Relaxed structures from a DFT study of the Σ73 (830)[001] symmetric tilt grain boundary in fcc Ir

They can include metastable forms and reference structures, such as a clean host or a free molecule. Learned potentials proposed many of the starting structures, and made any amorphous part.

One form of the boundary (Ir238), relaxed in r2SCAN:
238
Lattice="7.69 0 0 1.9225 16.4258 0 0 0 27.6191" pbc="T T T"
Ir 1.921 12.477 0.241
Ir 5.769 12.474 0.24
Ir 1.922 6.406 0.348
Ir 5.768 6.406 0.35
Ir 1.922 0.324 0.608
Ir 5.767 0.315 0.619
Ir 3.845 10.656 0.914
Ir 7.69 10.66 0.916
Ir 3.848 4.596 1.029
Ir 7.686 4.594 1.029
Ir 1.927 14.951 1.333
Ir 5.762 14.953 1.335
Ir 1.923 8.892 1.506
Ir 5.767 8.888 1.506
Ir 1.921 2.831 1.64
Ir 5.768 2.809 1.704
Ir 3.845 13.154 2.027
Ir 7.689 13.149 2.059
Ir 3.843 7.078 2.165
Ir 7.691 7.08 2.167
Ir 3.849 0.997 2.394
Ir 7.684 0.996 2.393
Ir 1.924 11.36 2.715
Ir 5.764 11.362 2.716
Ir 1.922 5.29 2.811
Ir 5.766 5.292 2.823
Ir 3.843 15.623 3.142
Ir 7.689 15.622 3.133
Ir 3.844 9.547 3.353
Ir 7.689 9.55 3.354
Ir 3.846 3.474 3.48
Ir 7.686 3.475 3.481
Ir 1.932 13.841 3.83
Ir 5.755 13.842 3.831
Ir 1.92 7.768 3.942
Ir 5.767 7.765 3.943
Ir 1.92 1.701 4.088
Ir 5.767 1.661 4.189
Ir 3.844 12.028 4.532
Ir 7.688 12.015 4.527
Ir 3.839 5.982 4.62
Ir 7.694 5.982 4.62
Ir 5.79 16.311 4.926
Ir 9.586 16.311 4.928
Ir 1.923 10.215 5.193
Ir 5.764 10.213 5.193
Ir 1.921 4.17 5.253
Ir 5.766 4.15 5.264
Ir 3.843 14.488 5.698
Ir 7.688 14.507 5.657
Ir 3.844 8.442 5.822
Ir 7.688 8.44 5.825
Ir 3.842 2.366 5.947
Ir 7.69 2.367 5.948
Ir 1.921 6.622 6.334
Ir 5.766 6.612 6.332
Ir 1.913 12.677 6.278
Ir 5.773 12.676 6.279
Ir 1.921 0.622 6.464
Ir 5.763 0.488 6.803
Ir 3.844 10.874 7
Ir 7.688 10.881 7.005
Ir 3.845 4.869 7.068
Ir 7.687 4.868 7.068
Ir 5.764 8.949 7.549
Ir 1.922 3.005 7.565
Ir 5.766 2.977 7.568
Ir 1.924 8.954 7.55
Ir 1.791 14.961 7.576
Ir 5.895 14.958 7.578
Ir 5.766 5.846 8.727
Ir 1.922 5.854 8.724
Ir 1.923 11.941 8.744
Ir 5.765 11.94 8.745
Ir 3.844 16.253 8.694
Ir 3.895 1.708 8.998
Ir 7.64 1.709 8.999
Ir 3.846 7.766 9.225
Ir 7.686 7.762 9.219
Ir 3.844 13.785 9.351
Ir 7.689 13.855 9.377
Ir 1.923 3.489 9.923
Ir 5.766 3.497 9.94
Ir 1.925 9.562 9.972
Ir 5.763 9.561 9.972
Ir 5.863 15.668 10.116
Ir 9.515 15.669 10.114
Ir 3.837 5.301 10.433
Ir 7.696 5.302 10.431
Ir 3.844 11.379 10.516
Ir 7.689 11.389 10.5
Ir 5.767 1.006 10.837
Ir 1.921 1.054 10.906
Ir 1.918 7.096 11.046
Ir 5.77 7.089 11.045
Ir 1.925 13.173 11.171
Ir 5.762 13.173 11.171
Ir 3.845 2.843 11.59
Ir 7.689 2.842 11.589
Ir 3.845 8.9 11.702
Ir 7.689 8.925 11.688
Ir 3.845 14.969 11.919
Ir 7.689 14.963 11.93
Ir 1.921 4.646 12.297
Ir 5.767 4.635 12.295
Ir 1.924 10.711 12.375
Ir 5.764 10.711 12.374
Ir 3.849 0.351 12.647
Ir 7.686 0.35 12.648
Ir 3.843 6.429 12.879
Ir 7.691 6.428 12.877
Ir 3.845 12.491 13.02
Ir 7.689 12.495 12.996
Ir 5.767 2.148 13.345
Ir 1.923 2.152 13.362
Ir 1.919 8.235 13.509
Ir 5.77 8.231 13.509
Ir 1.943 14.303 13.707
Ir 5.747 14.302 13.708
Ir 3.844 3.952 14.049
Ir 7.692 3.948 14.051
Ir 3.844 10.019 14.16
Ir 7.691 10.02 14.158
Ir 3.846 16.111 14.429
Ir 7.69 16.102 14.417
Ir 1.923 5.766 14.725
Ir 5.768 5.769 14.724
Ir 1.926 11.831 14.839
Ir 5.765 11.83 14.838
Ir 3.85 1.473 15.144
Ir 7.686 1.474 15.143
Ir 3.846 7.537 15.315
Ir 7.69 7.534 15.315
Ir 7.691 13.595 15.45
Ir 3.845 13.617 15.514
Ir 5.768 3.272 15.837
Ir 1.924 3.277 15.869
Ir 1.922 9.346 15.976
Ir 5.769 9.348 15.975
Ir 1.928 15.43 16.203
Ir 5.763 15.428 16.204
Ir 3.848 5.063 16.525
Ir 7.688 5.066 16.524
Ir 3.846 11.134 16.632
Ir 7.691 11.136 16.621
Ir 1.923 0.804 16.942
Ir 5.769 0.803 16.952
Ir 1.923 6.876 17.163
Ir 5.769 6.879 17.163
Ir 1.926 12.951 17.291
Ir 5.766 12.952 17.29
Ir 3.858 2.584 17.641
Ir 7.68 2.585 17.64
Ir 3.845 8.66 17.753
Ir 7.692 8.658 17.752
Ir 7.692 14.725 17.898
Ir 3.846 14.765 17.998
Ir 1.924 4.41 18.336
Ir 5.768 4.398 18.341
Ir 1.919 10.444 18.43
Ir 5.773 10.444 18.43
Ir 0.026 0.115 18.738
Ir 3.823 0.115 18.736
Ir 3.848 6.213 19.002
Ir 7.69 6.211 19.003
Ir 3.847 12.275 19.074
Ir 7.692 12.255 19.063
Ir 1.925 1.919 19.467
Ir 5.769 1.938 19.507
Ir 1.925 7.986 19.635
Ir 5.768 7.984 19.631
Ir 1.922 14.059 19.758
Ir 5.771 14.059 19.757
Ir 7.699 3.748 20.088
Ir 3.839 3.75 20.088
Ir 3.847 9.814 20.141
Ir 7.691 9.804 20.144
Ir 7.692 15.804 20.274
Ir 3.849 15.938 20.613
Ir 1.924 5.545 20.815
Ir 5.769 5.552 20.81
Ir 1.925 11.558 20.877
Ir 5.768 11.557 20.878
Ir 3.717 1.468 21.387
Ir 7.821 1.465 21.386
Ir 3.849 7.476 21.359
Ir 7.689 7.472 21.36
Ir 3.847 13.449 21.377
Ir 7.69 13.421 21.374
Ir 5.768 0.173 22.503
Ir 3.847 10.579 22.536
Ir 7.69 10.572 22.533
Ir 3.848 4.485 22.554
Ir 7.69 4.484 22.554
Ir 1.973 14.717 22.808
Ir 5.718 14.718 22.808
Ir 1.926 8.664 23.029
Ir 5.767 8.659 23.035
Ir 1.923 2.571 23.187
Ir 5.769 2.641 23.161
Ir 3.846 12.928 23.75
Ir 7.69 12.936 23.733
Ir 3.849 6.865 23.782
Ir 7.688 6.864 23.782
Ir 0.097 0.757 23.924
Ir 3.75 0.758 23.925
Ir 1.917 11.124 24.241
Ir 5.775 11.125 24.242
Ir 1.923 5.037 24.309
Ir 5.769 5.047 24.326
Ir 3.846 15.419 24.647
Ir 7.691 15.372 24.716
Ir 3.843 9.336 24.855
Ir 7.695 9.33 24.855
Ir 3.85 3.253 24.98
Ir 7.687 3.253 24.981
Ir 1.923 13.583 25.399
Ir 5.768 13.583 25.399
Ir 1.923 7.501 25.498
Ir 5.768 7.525 25.511
Ir 1.923 1.463 25.739
Ir 5.767 1.457 25.729
Ir 3.845 11.791 26.105
Ir 7.691 11.779 26.106
Ir 3.848 5.715 26.184
Ir 7.688 5.715 26.185
Ir 1.927 16.075 26.457
Ir 5.764 16.074 26.457
Ir 1.921 9.997 26.687
Ir 5.769 9.997 26.689
Ir 1.923 3.931 26.806
Ir 5.768 3.935 26.829
Ir 3.845 14.278 27.155
Ir 7.69 14.274 27.171
Ir 3.842 8.195 27.319
Ir 7.693 8.191 27.318
Ir 3.866 2.124 27.517
Ir 7.669 2.123 27.517

The cleaved cell (Ir120), relaxed in r2SCAN:
120
Lattice="3.845 0 0 -1.9225 16.4258 0 0 0 40.8348" pbc="T T F"
Ir 1.923 2.992 7.007
Ir 1.923 9.042 7.206
Ir 1.923 15.144 7.421
Ir 0 4.723 7.615
Ir 0 10.791 7.805
Ir 1.923 0.483 8.002
Ir 1.923 6.544 8.202
Ir 1.923 12.643 8.397
Ir 0 2.254 8.574
Ir 0 8.34 8.782
Ir 0 14.425 8.994
Ir 1.923 4.123 9.326
Ir 1.923 10.191 9.514
Ir 1.923 16.287 9.756
Ir 0 5.94 9.983
Ir 0 12 10.171
Ir 1.923 1.645 10.46
Ir 1.923 7.683 10.642
Ir 1.923 13.779 10.828
Ir 0 3.421 11.1
Ir 0 9.489 11.296
Ir 0 15.584 11.525
Ir 1.923 5.231 11.776
Ir 1.923 11.297 11.953
Ir 0 0.956 12.223
Ir 0 7.027 12.474
Ir 0 13.092 12.64
Ir 1.923 2.763 12.926
Ir 1.923 8.815 13.116
Ir 1.923 14.892 13.296
Ir 0 4.55 13.577
Ir 0 10.597 13.746
Ir 1.923 0.279 14.011
Ir 1.923 6.353 14.285
Ir 1.923 12.422 14.431
Ir 0 2.099 14.712
Ir 0 8.137 14.951
Ir 0 14.218 15.101
Ir 1.923 3.89 15.407
Ir 1.923 9.936 15.58
Ir 1.923 16.037 15.775
Ir 0 5.663 16.081
Ir 0 11.724 16.178
Ir 1.923 1.43 16.475
Ir 1.923 7.468 16.772
Ir 1.923 13.534 16.881
Ir 0 3.223 17.247
Ir 0 9.278 17.421
Ir 0 15.344 17.541
Ir 1.923 5.005 17.952
Ir 1.923 11.045 18.05
Ir 0 0.738 18.266
Ir 0 6.81 18.521
Ir 0 12.867 18.553
Ir 1.923 2.575 19.052
Ir 1.923 8.618 19.236
Ir 1.923 14.599 19.35
Ir 0 4.414 19.749
Ir 1.923 0.102 19.833
Ir 0 10.536 19.775
Ir 0 1.681 20.835
Ir 0 7.524 20.949
Ir 0 13.527 20.94
Ir 1.923 11.634 21.442
Ir 1.923 5.598 21.524
Ir 0 15.885 22.102
Ir 0 9.865 22.187
Ir 0 3.82 22.286
Ir 1.923 14.115 22.623
Ir 1.923 8.032 22.704
Ir 1.923 1.991 22.863
Ir 0 6.272 23.335
Ir 0 12.325 23.259
Ir 0 0.157 23.702
Ir 1.923 10.492 23.902
Ir 1.923 4.455 24.02
Ir 0 14.771 24.473
Ir 0 8.705 24.589
Ir 0 2.636 24.737
Ir 1.923 12.982 25.076
Ir 1.923 6.919 25.198
Ir 1.923 0.862 25.446
Ir 0 11.171 25.707
Ir 0 5.116 25.841
Ir 1.923 15.475 26.176
Ir 1.923 9.383 26.362
Ir 1.923 3.33 26.519
Ir 0 13.633 26.893
Ir 0 7.568 27.042
Ir 0 1.528 27.274
Ir 1.923 11.849 27.524
Ir 1.923 5.79 27.679
Ir 0 16.157 27.931
Ir 0 10.052 28.169
Ir 0 4.006 28.333
Ir 1.923 14.345 28.631
Ir 1.923 8.262 28.849
Ir 1.923 2.204 29.057
Ir 0 12.53 29.334
Ir 0 6.462 29.502
Ir 0 0.394 29.745
Ir 1.923 10.736 29.997
Ir 1.923 4.659 30.168
Ir 0 15.037 30.387
Ir 0 8.965 30.64
Ir 0 2.914 30.833
Ir 1.923 13.25 31.097
Ir 1.923 7.157 31.295
Ir 1.923 1.096 31.509
Ir 0 11.383 31.845
Ir 0 5.317 32.022
Ir 1.923 15.646 32.273
Ir 1.923 9.598 32.423
Ir 1.923 3.522 32.614
Ir 0 13.875 32.841
Ir 0 7.76 33.008
Ir 0 1.703 33.211
Ir 1.923 12.089 33.418
Ir 1.923 6.013 33.604
Ir 0 16.397 33.828

The cleaved cell (Ir120), relaxed in r2SCAN:
120
Lattice="3.845 0 0 -1.9225 16.4258 0 0 0 40.8348" pbc="T T F"
Ir 1.923 3.007 6.677
Ir 1.923 9.045 6.873
Ir 0 4.744 7.288
Ir 0 10.786 7.472
Ir 1.923 0.555 7.736
Ir 1.923 6.55 7.868
Ir 1.923 12.599 8.105
Ir 0 2.267 8.242
Ir 0 8.34 8.442
Ir 0 14.486 8.715
Ir 1.923 4.116 8.994
Ir 1.923 10.199 9.195
Ir 1.923 16.268 9.365
Ir 0 5.954 9.656
Ir 0 12.019 9.821
Ir 1.923 1.653 10.125
Ir 1.923 7.705 10.302
Ir 1.923 13.799 10.45
Ir 0 3.45 10.786
Ir 0 9.488 10.97
Ir 0 15.601 11.174
Ir 1.923 5.24 11.439
Ir 1.923 11.309 11.62
Ir 0 0.97 11.888
Ir 0 7.037 12.14
Ir 0 13.116 12.277
Ir 1.923 2.768 12.577
Ir 1.923 8.832 12.783
Ir 1.923 14.909 12.961
Ir 0 4.565 13.248
Ir 0 10.612 13.409
Ir 1.923 0.285 13.666
Ir 1.923 6.367 13.951
Ir 1.923 12.433 14.093
Ir 0 2.1 14.356
Ir 0 8.15 14.615
Ir 0 14.228 14.751
Ir 1.923 3.903 15.076
Ir 1.923 9.951 15.243
Ir 1.923 16.049 15.437
Ir 0 5.672 15.745
Ir 0 11.738 15.837
Ir 1.923 1.442 16.135
Ir 1.923 7.479 16.435
Ir 1.923 13.548 16.542
Ir 0 3.23 16.895
Ir 0 9.289 17.086
Ir 0 15.353 17.201
Ir 1.923 5.014 17.619
Ir 1.923 11.06 17.711
Ir 0 0.751 17.922
Ir 0 6.82 18.184
Ir 0 12.878 18.211
Ir 1.923 2.588 18.711
Ir 1.923 8.628 18.896
Ir 1.923 14.609 19.017
Ir 0 4.427 19.415
Ir 0 10.545 19.436
Ir 1.923 0.115 19.49
Ir 0 1.692 20.495
Ir 0 7.52 20.614
Ir 0 13.519 20.6
Ir 1.923 11.626 21.104
Ir 1.923 5.598 21.187
Ir 0 9.862 21.849
Ir 0 15.882 21.754
Ir 0 3.823 21.951
Ir 1.923 14.113 22.282
Ir 1.923 8.031 22.365
Ir 1.923 1.989 22.526
Ir 0 12.323 22.921
Ir 0 6.272 23.002
Ir 0 0.159 23.353
Ir 1.923 10.487 23.56
Ir 1.923 4.454 23.69
Ir 0 14.774 24.127
Ir 0 8.704 24.253
Ir 0 2.641 24.387
Ir 1.923 12.983 24.739
Ir 1.923 6.917 24.863
Ir 1.923 0.861 25.108
Ir 0 11.169 25.366
Ir 0 5.116 25.507
Ir 1.923 15.475 25.835
Ir 1.923 9.379 26.026
Ir 1.923 3.324 26.191
Ir 0 13.632 26.543
Ir 0 7.566 26.703
Ir 0 1.535 26.917
Ir 1.923 11.849 27.189
Ir 1.923 5.784 27.346
Ir 0 16.163 27.588
Ir 0 10.046 27.826
Ir 0 4 28.01
Ir 1.923 14.341 28.29
Ir 1.923 8.257 28.519
Ir 1.923 2.212 28.707
Ir 0 12.523 28.975
Ir 0 6.463 29.168
Ir 0 0.396 29.4
Ir 1.923 10.732 29.66
Ir 1.923 4.663 29.827
Ir 0 15.018 30.05
Ir 0 8.973 30.312
Ir 0 2.884 30.538
Ir 1.923 13.232 30.727
Ir 1.923 7.149 30.956
Ir 1.923 1.109 31.184
Ir 0 11.398 31.484
Ir 0 5.319 31.689
Ir 1.923 15.703 31.825
Ir 1.923 9.598 32.101
Ir 1.923 3.544 32.283
Ir 0 13.821 32.621
Ir 0 7.765 32.673
Ir 0 1.684 32.896
Ir 1.923 12.114 33.106
Ir 1.923 6.017 33.269
Ir 0 16.31 33.539
Ir 1.923 14.578 34.157
